Relaxed crystal structures

AgNO2 (Imm2), relaxed in HSE06+D3:
{"group": "Imm2", "cell": {"a": 3.467, "b": 6.314, "c": 5.142}, "sites": [["Ag", "2a", 0, 0, 0], ["N", "2a", 0, 0, 0.441], ["O", "4d", 0, 0.1654, 0.5694]]}

AgScO2 (R-3m), relaxed in HSE06+D3:
{"group": "R-3m", "cell": {"a": 3.176, "c": 18.446}, "sites": [["Ag", "3a", 0, 0, 0], ["Sc", "3b", 0, 0, 0.5], ["O", "6c", 0, 0, 0.1115]]}

AgTaN2 (R-3m), relaxed in HSE06+D3:
{"group": "R-3m", "cell": {"a": 3.112, "c": 18.693}, "sites": [["Ag", "3a", 0, 0, 0], ["Ta", "3b", 0, 0, 0.5], ["N", "6c", 0, 0, 0.1109]]}

BaAg2O2 (I41/amd), relaxed in HSE06+D3:
{"group": "I4_1/amd", "origin": 2, "cell": {"a": 5.744, "c": 10.756}, "sites": [["Ba", "4a", 0, 0.75, 0.125], ["Ag", "8d", 0, 0, 0.5], ["O", "8e", 0, 0.25, 0.6381]]}

TaON (I41md), relaxed in HSE06+D3:
{"group": "I4_1md", "cell": {"a": 3.887, "c": 10.163}, "sites": [["Ta", "4a", 0, 0, 0], ["N", "4a", 0, 0, 0.1904], ["O", "4a", 0, 0, 0.7744]]}

Li5ON (R3m), relaxed in HSE06+D3:
{"group": "R3m", "cell": {"a": 3.366, "c": 19.079}, "sites": [["N", "3a", 0, 0, 0], ["O", "3a", 0, 0, 0.1895], ["Li", "3a", 0, 0, 0.0949], ["Li", "3a", 0, 0, 0.9013], ["Li", "3a", 0, 0, 0.3071], ["Li", "3a", 0, 0, 0.5131], ["Li", "3a", 0, 0, 0.6799]]}

AgHgNO3 (Imm2), relaxed in HSE06+D3:
{"group": "Imm2", "cell": {"a": 4.902, "b": 6.214, "c": 7.025}, "sites": [["Ag", "2a", 0, 0, 0], ["Hg", "2b", 0, 0.5, 0.2976], ["N", "2a", 0, 0, 0.4052], ["O", "2a", 0, 0, 0.5808], ["O", "4c", 0.2193, 0, 0.3157]]}

AgHgNO3 (P-6m2), relaxed in HSE06+D3:
{"group": "P-6m2", "cell": {"a": 5.129, "c": 3.995}, "sites": [["Ag", "1c", "1/3", "2/3", 0], ["Hg", "1e", "2/3", "1/3", 0], ["N", "1b", 0, 0, 0.5], ["O", "3k", 0.14, 0.28, 0.5]]}

AgHgNO3 (Cm), relaxed in r2SCAN+D4:
{"group": "Cm", "cell": {"a": 6.013, "b": 5.058, "c": 6.104, "beta": 105}, "sites": [["Ag", "2a", 0, 0, 0], ["Hg", "2a", 0.1439, 0.5, 0.2244], ["N", "2a", 0.2305, 0, 0.6342], ["O", "2a", 0.2854, 0, 0.4507], ["O", "4b", 0.1998, 0.2144, 0.7265]]}

AgHgNO3 (Cm), relaxed in HSE06+D3:
{"group": "Cm", "cell": {"a": 5.996, "b": 5.029, "c": 6.316, "beta": 102.71}, "sites": [["Ag", "2a", 0, 0, 0], ["Hg", "2a", 0.1507, 0.5, 0.2337], ["N", "2a", 0.2312, 0, 0.6392], ["O", "2a", 0.2833, 0, 0.4605], ["O", "4b", 0.2016, 0.2134, 0.7286]]}

AgHgNO3 (P21/m), relaxed in HSE06+D3:
{"group": "P2_1/m", "cell": {"a": 6.399, "b": 5.292, "c": 5.804, "beta": 99.5}, "sites": [["Ag", "2e", 0.0571, 0.25, 0.7766], ["Hg", "2e", 0.2345, 0.75, 0.9202], ["N", "2e", 0.283, 0.25, 0.3645], ["O", "2e", 0.3622, 0.25, 0.1839], ["O", "4f", 0.2393, 0.0471, 0.4544]]}
